Relaxed structures from a DFT study of one Cu atom on free-standing monolayer 1H-MoS2 with one S vacancy in the upper face

They can include metastable forms and reference structures, such as a clean host or a free molecule. Learned potentials proposed many of the starting structures, and made any amorphous part.

A slab (CuMo27S53, net moment 1 μB), relaxed in r2SCAN+rVV10:
81
Lattice="14.2758 8.2421 0 -14.2758 8.2421 0 0 0 17" pbc="T T F"
S -1.605 2.78 6.823
S 11.089 8.245 6.843
S 14.266 8.236 6.824
S -1.6 13.719 6.835
S 1.611 13.702 6.818
S 1.595 2.741 6.851
S 4.755 2.746 6.907
S -4.764 2.75 6.891
S -9.507 5.49 6.884
S -6.346 5.499 6.899
S -3.182 5.509 6.89
S 0 5.508 6.882
S 3.176 5.487 6.902
S 6.344 5.491 6.91
S 9.513 5.493 6.894
S -7.939 8.249 6.904
S -4.767 8.25 6.907
S -1.592 8.248 6.895
S 1.591 8.24 6.896
S 4.765 8.233 6.907
S 7.933 8.242 6.9
S -11.109 8.254 6.855
S -6.351 10.991 6.909
S -3.177 10.988 6.896
S 0 10.982 6.885
S 3.183 10.974 6.888
S 6.349 10.983 6.899
Mo -1.577 0.963 8.345
Mo 0.036 14.625 8.332
Mo 1.546 0.903 8.383
Mo -0.008 3.648 8.409
Mo -3.167 3.668 8.434
Mo -1.59 6.412 8.445
Mo 1.585 6.407 8.449
Mo 11.127 6.423 8.418
Mo 0.001 9.157 8.448
Mo 9.533 9.16 8.441
Mo -1.58 11.915 8.435
Mo 1.593 11.906 8.429
Mo 4.758 11.902 8.446
Mo 3.153 14.654 8.41
Mo 3.157 3.648 8.452
Mo -6.344 3.665 8.453
Mo 6.34 3.661 8.467
Mo -7.936 6.412 8.452
Mo -4.761 6.414 8.458
Mo 4.757 6.403 8.465
Mo 7.937 6.412 8.458
Mo -9.541 9.154 8.454
Mo -6.354 9.161 8.465
Mo -3.173 9.164 8.459
Mo 3.175 9.154 8.456
Mo 6.352 9.155 8.461
Mo -4.755 11.909 8.456
S -4.746 2.748 9.998
S -1.556 2.717 9.971
S 1.53 2.692 9.975
S 4.742 2.739 10.014
S -6.35 5.496 10.011
S -3.168 5.489 10.004
S -0.004 5.473 9.986
S 3.159 5.481 10.012
S 6.35 5.495 10.02
S 9.547 5.512 9.996
S -11.188 8.227 9.972
S -7.953 8.24 10.014
S -4.761 8.246 10.017
S -1.583 8.241 10.007
S 1.584 8.238 10.008
S 4.761 8.24 10.017
S 7.953 8.245 10.011
S 11.192 8.258 9.959
S -6.342 10.995 10.02
S -3.159 11.006 10.008
S 0.005 10.999 9.992
S 3.168 10.996 10.002
S 6.345 10.993 10.01
S 4.735 13.746 9.988
S -1.53 13.799 9.956
S 1.568 13.776 9.966
Cu -0.053 16.442 10.182

A slab (CuMo27S53, net moment 1 μB), relaxed in r2SCAN+rVV10:
81
Lattice="14.2758 8.2421 0 -14.2758 8.2421 0 0 0 17" pbc="T T F"
S 0.006 0.016 6.824
S 1.602 2.802 6.822
S -11.092 8.267 6.842
S -1.614 13.725 6.817
S 1.598 13.741 6.833
S -4.757 2.768 6.908
S -1.598 2.762 6.853
S 4.762 2.773 6.89
S -9.515 5.516 6.893
S -6.346 5.513 6.91
S -3.178 5.509 6.902
S -0.003 5.53 6.881
S 3.18 5.532 6.889
S 6.344 5.522 6.898
S 9.504 5.513 6.884
S -7.935 8.264 6.899
S -4.767 8.255 6.907
S -1.594 8.262 6.895
S 1.59 8.271 6.894
S 4.765 8.272 6.907
S 7.938 8.272 6.905
S 11.108 8.277 6.857
S -6.352 11.005 6.897
S -3.185 10.996 6.887
S -0.002 11.004 6.884
S 3.175 11.011 6.895
S 6.349 11.013 6.909
Mo 1.574 0.985 8.344
Mo -0.037 14.647 8.331
Mo -1.547 0.925 8.386
Mo 0.005 3.671 8.409
Mo 3.165 3.691 8.432
Mo -11.129 6.445 8.416
Mo -1.588 6.429 8.449
Mo 1.587 6.435 8.444
Mo 11.12 6.435 8.41
Mo -9.535 9.182 8.44
Mo -0.003 9.18 8.447
Mo -4.761 11.925 8.445
Mo -1.595 11.928 8.427
Mo 1.578 11.937 8.433
Mo -6.342 3.683 8.468
Mo -3.159 3.671 8.454
Mo 6.342 3.687 8.452
Mo -7.939 6.434 8.457
Mo -4.76 6.425 8.465
Mo 4.759 6.437 8.457
Mo 7.934 6.435 8.452
Mo -6.354 9.178 8.46
Mo -3.177 9.177 8.455
Mo 3.171 9.186 8.457
Mo 6.352 9.183 8.466
Mo 9.539 9.177 8.456
Mo 4.753 11.932 8.456
S -1.532 2.715 9.976
S 1.555 2.74 9.97
S -4.744 2.762 10.016
S 4.744 2.77 9.996
S -9.549 5.534 9.995
S -6.352 5.518 10.02
S -3.162 5.504 10.012
S 0.002 5.497 9.986
S 3.165 5.512 10.002
S 6.347 5.518 10.011
S 9.538 5.525 9.988
S 11.186 8.249 9.974
S -11.194 8.28 9.958
S -7.956 8.268 10.01
S -4.763 8.263 10.016
S -1.586 8.262 10.007
S 1.581 8.264 10.006
S 4.758 8.268 10.016
S 7.95 8.261 10.014
S -6.347 11.016 10.009
S -3.17 11.019 10.001
S -0.007 11.022 9.99
S 3.157 11.028 10.007
S 6.34 11.017 10.02
S -1.569 13.798 9.964
S 1.528 13.821 9.956
Cu -14.216 8.216 10.183

A slab (CuMo27S53, net moment 1 μB), relaxed in r2SCAN+rVV10:
81
Lattice="14.2758 8.2421 0 -14.2758 8.2421 0 0 0 17" pbc="T T F"
Cu 12.656 9.173 6.309
S -1.598 2.843 7.437
S 11.024 8.202 7.445
S 0.04 16.452 7.424
S 1.613 2.738 7.503
S -4.779 2.759 7.534
S -9.508 5.49 7.546
S 0.015 5.524 7.544
S -11.094 8.259 7.507
S -1.584 13.707 7.487
S 1.598 13.696 7.481
S -6.35 5.506 7.564
S -3.187 5.525 7.551
S 3.181 5.495 7.568
S 6.341 5.489 7.577
S -7.935 8.248 7.571
S -1.589 8.249 7.568
S 1.594 8.247 7.571
S 4.756 8.236 7.58
S 7.907 8.237 7.556
S -4.768 8.251 7.579
S -9.51 10.99 7.57
S -6.353 10.983 7.579
S -3.179 10.979 7.562
S 0.004 10.976 7.555
S 3.177 10.977 7.562
S 6.338 10.984 7.564
S -4.773 13.712 7.55
Mo -1.562 0.947 8.97
Mo -12.734 9.122 9.014
Mo 0.038 14.662 8.977
Mo 0.012 3.648 9.051
Mo 3.164 3.648 9.107
Mo -6.347 3.665 9.108
Mo -3.177 3.665 9.073
Mo 6.341 3.66 9.135
Mo -7.941 6.413 9.118
Mo -4.763 6.414 9.125
Mo -1.586 6.408 9.109
Mo 1.59 6.41 9.119
Mo 4.758 6.404 9.136
Mo 7.939 6.41 9.117
Mo -9.539 9.156 9.114
Mo -6.355 9.157 9.137
Mo -3.173 9.161 9.13
Mo 0.002 9.158 9.123
Mo 3.173 9.16 9.133
Mo 6.346 9.156 9.127
Mo 9.521 9.167 9.074
Mo -4.757 11.902 9.122
Mo -1.578 11.912 9.092
Mo 1.587 11.913 9.099
Mo 4.753 11.907 9.115
Mo -3.144 14.646 9.055
Mo 3.148 14.661 9.064
S -4.739 2.739 10.644
S -1.544 2.685 10.589
S 1.528 2.663 10.613
S 0.001 5.459 10.646
S -11.209 8.229 10.626
S 11.206 8.257 10.571
S -1.521 13.814 10.596
S 1.55 13.811 10.621
S 4.737 2.737 10.678
S -6.353 5.491 10.675
S -3.165 5.473 10.661
S 3.16 5.472 10.68
S 6.356 5.497 10.687
S -7.961 8.238 10.682
S -4.76 8.242 10.689
S -1.583 8.234 10.678
S 1.584 8.239 10.684
S 4.762 8.242 10.69
S 7.963 8.249 10.664
S -6.343 10.992 10.691
S -3.155 11.008 10.675
S 0 11.008 10.663
S 3.163 11.009 10.676
S 6.346 10.997 10.674
S -4.717 13.754 10.651
S 4.724 13.754 10.651

A slab (CuMo27S53, net moment 1 μB), relaxed in r2SCAN+rVV10:
81
Lattice="14.2758 8.2421 0 -14.2758 8.2421 0 0 0 17" pbc="T T F"
Cu -0.013 1.858 6.314
S -1.663 2.812 7.405
S -0.015 16.419 7.385
S 1.652 2.748 7.451
S -3.201 5.532 7.538
S 0.002 5.528 7.511
S -11.096 8.246 7.483
S 11.067 8.228 7.462
S 0 10.974 7.547
S 9.481 10.998 7.533
S -4.766 13.726 7.546
S -1.593 13.701 7.488
S 1.605 13.681 7.466
S 4.773 13.724 7.536
S -6.354 5.505 7.559
S 3.193 5.507 7.551
S 6.351 5.493 7.571
S -7.936 8.25 7.562
S 1.594 8.246 7.557
S 4.766 8.239 7.571
S 7.924 8.238 7.553
S -4.772 8.257 7.572
S -1.595 8.255 7.556
S -9.491 10.992 7.556
S -6.344 10.989 7.574
S -3.179 10.984 7.559
S 3.181 10.97 7.553
S 6.341 10.982 7.56
Mo -1.572 0.942 8.919
Mo -0.007 3.653 9.007
Mo -12.744 9.095 8.979
Mo 0.053 14.648 8.963
Mo 3.15 14.652 9.046
Mo -6.352 3.667 9.109
Mo -3.192 3.677 9.063
Mo 3.183 3.658 9.085
Mo -7.944 6.414 9.111
Mo -4.769 6.42 9.117
Mo -1.591 6.409 9.091
Mo 1.588 6.403 9.096
Mo 4.763 6.407 9.125
Mo 7.943 6.413 9.115
Mo -9.547 9.157 9.098
Mo -6.358 9.162 9.131
Mo -3.176 9.163 9.124
Mo 0.002 9.154 9.112
Mo 3.176 9.154 9.122
Mo 6.353 9.156 9.123
Mo 9.534 9.161 9.076
Mo -7.928 11.904 9.128
Mo -4.753 11.91 9.12
Mo -1.578 11.909 9.091
Mo 1.589 11.904 9.089
Mo 4.754 11.903 9.109
Mo -3.146 14.662 9.055
S -4.74 2.745 10.641
S -1.548 2.689 10.551
S 1.521 2.659 10.557
S -0.004 5.442 10.613
S -11.23 8.225 10.602
S 11.228 8.269 10.568
S -1.511 13.817 10.587
S 1.555 13.801 10.608
S 4.721 13.752 10.642
S 4.734 2.739 10.665
S -6.357 5.497 10.671
S -3.169 5.478 10.651
S 3.16 5.47 10.662
S 6.356 5.498 10.681
S 9.562 5.519 10.651
S -7.971 8.243 10.672
S -4.765 8.246 10.683
S -1.583 8.229 10.666
S 1.583 8.227 10.668
S 4.765 8.24 10.682
S 7.97 8.25 10.664
S -6.341 10.996 10.686
S -3.155 11.009 10.672
S 0.004 11.001 10.656
S 3.163 11.001 10.667
S 6.343 10.995 10.672

A slab (CuMo27S53, net moment 1 μB), relaxed in r2SCAN+rVV10:
81
Lattice="14.2758 8.2421 0 -14.2758 8.2421 0 0 0 17" pbc="T T F"
Cu 12.664 7.312 6.32
S 0.052 0.03 7.376
S -1.602 2.795 7.444
S 11.028 8.278 7.416
S -1.592 13.654 7.416
S 1.619 13.699 7.444
S -4.784 2.776 7.532
S 1.617 2.753 7.494
S -9.499 5.491 7.534
S -3.182 5.508 7.546
S 0.006 5.513 7.534
S 9.489 5.479 7.514
S 7.895 8.246 7.54
S -11.083 8.267 7.494
S -3.188 10.957 7.54
S 0.012 10.954 7.532
S 3.179 10.975 7.547
S 4.765 2.752 7.56
S -6.347 5.505 7.56
S 3.178 5.494 7.561
S 6.332 5.491 7.563
S -7.929 8.248 7.561
S -4.768 8.238 7.569
S -1.59 8.237 7.556
S 1.593 8.236 7.56
S 4.75 8.237 7.569
S -6.355 10.981 7.563
S 6.338 10.989 7.556
Mo -1.55 0.955 8.92
Mo 0.053 14.665 8.921
Mo 1.547 0.893 8.998
Mo 0 3.642 9.043
Mo -11.122 6.422 9.043
Mo 11.115 6.418 9.005
Mo -6.35 3.67 9.108
Mo -3.165 3.656 9.073
Mo 3.166 3.65 9.102
Mo 6.343 3.663 9.122
Mo -7.938 6.415 9.111
Mo -4.76 6.407 9.121
Mo -1.586 6.402 9.104
Mo 1.586 6.403 9.112
Mo 4.754 6.406 9.126
Mo 7.934 6.414 9.095
Mo -9.532 9.159 9.102
Mo -6.351 9.157 9.126
Mo -3.175 9.153 9.116
Mo 0.003 9.15 9.108
Mo 3.168 9.159 9.121
Mo 6.339 9.159 9.116
Mo 9.505 9.174 9.061
Mo -4.754 11.907 9.095
Mo -1.578 11.887 9.061
Mo 1.583 11.916 9.073
Mo 4.751 11.91 9.104
S 11.205 8.258 10.527
S -1.522 13.818 10.527
S -1.536 2.659 10.582
S 1.527 2.662 10.606
S -0.002 5.451 10.639
S 9.569 5.525 10.615
S -11.207 8.234 10.606
S -0.003 11.009 10.64
S 9.532 10.978 10.64
S 1.535 13.825 10.583
S 4.72 13.757 10.639
S 4.743 2.739 10.67
S -6.353 5.494 10.673
S -3.161 5.465 10.659
S 3.159 5.474 10.674
S 6.359 5.5 10.673
S -7.956 8.242 10.674
S -4.758 8.24 10.68
S -1.583 8.232 10.667
S 1.581 8.236 10.673
S 4.756 8.244 10.68
S 7.958 8.25 10.651
S -6.333 10.999 10.673
S -3.152 11.01 10.651
S 3.152 11.014 10.659
S 6.338 10.998 10.667

A slab (CuMo27S53, net moment 1 μB), relaxed in r2SCAN+rVV10:
81
Lattice="14.2758 8.2421 0 -14.2758 8.2421 0 0 0 17" pbc="T T F"
S 14.251 8.247 6.3
S -11.125 8.265 6.347
S -1.59 13.723 6.348
S 1.577 13.721 6.323
S 1.593 2.735 6.364
S 4.757 2.749 6.4
S -4.763 2.75 6.44
S -1.599 2.777 6.368
S -9.515 5.494 6.377
S -6.349 5.498 6.408
S -3.177 5.489 6.418
S 0.009 5.506 6.393
S 3.18 5.492 6.403
S 6.349 5.494 6.414
S -7.944 8.249 6.398
S -4.765 8.238 6.414
S -1.589 8.239 6.405
S 1.594 8.245 6.4
S 4.769 8.241 6.414
S 7.945 8.246 6.422
S 11.094 8.238 6.384
S -6.351 10.983 6.408
S -3.176 10.981 6.398
S -0.001 10.982 6.387
S 3.171 10.985 6.39
S 6.344 10.988 6.408
S -4.759 13.727 6.4
Mo 0.033 14.682 7.841
Mo -1.546 0.935 7.86
Mo 3.167 3.648 7.949
Mo 0.019 3.657 7.926
Mo -12.751 9.11 7.877
Mo -9.547 9.157 7.945
Mo -1.576 11.908 7.936
Mo 1.581 11.919 7.931
Mo 4.745 11.911 7.947
Mo -3.145 14.632 7.93
Mo 3.143 14.664 7.9
Mo -6.37 3.679 7.971
Mo -3.164 3.667 7.974
Mo -7.948 6.419 7.951
Mo -4.763 6.409 7.973
Mo -1.582 6.408 7.962
Mo 1.593 6.413 7.956
Mo 4.76 6.406 7.968
Mo 7.941 6.407 7.968
Mo -6.358 9.154 7.965
Mo -3.173 9.158 7.964
Mo 0.004 9.159 7.953
Mo 3.174 9.164 7.959
Mo 6.351 9.159 7.974
Mo 9.528 9.152 7.976
Mo -7.935 11.9 7.964
Mo -4.759 11.898 7.959
S -1.496 2.691 9.511
S 1.555 2.666 9.469
S -4.794 2.77 9.548
S -6.371 5.515 9.52
S -3.162 5.496 9.529
S 0.016 5.484 9.499
S 3.166 5.478 9.515
S 6.348 5.489 9.523
S -11.206 8.224 9.468
S -7.967 8.244 9.511
S -4.765 8.246 9.523
S -1.579 8.245 9.515
S 1.589 8.247 9.513
S 4.756 8.243 9.522
S 7.946 8.234 9.531
S 11.227 8.21 9.5
S -9.534 10.977 9.512
S -6.348 10.985 9.52
S -3.159 11 9.511
S 0.005 11.003 9.498
S 3.155 11.011 9.504
S 6.315 11.001 9.519
S -4.732 13.73 9.504
S -1.511 13.787 9.456
S 1.553 13.812 9.462
S 4.718 13.757 9.484
Cu -3.172 1.833 10.7
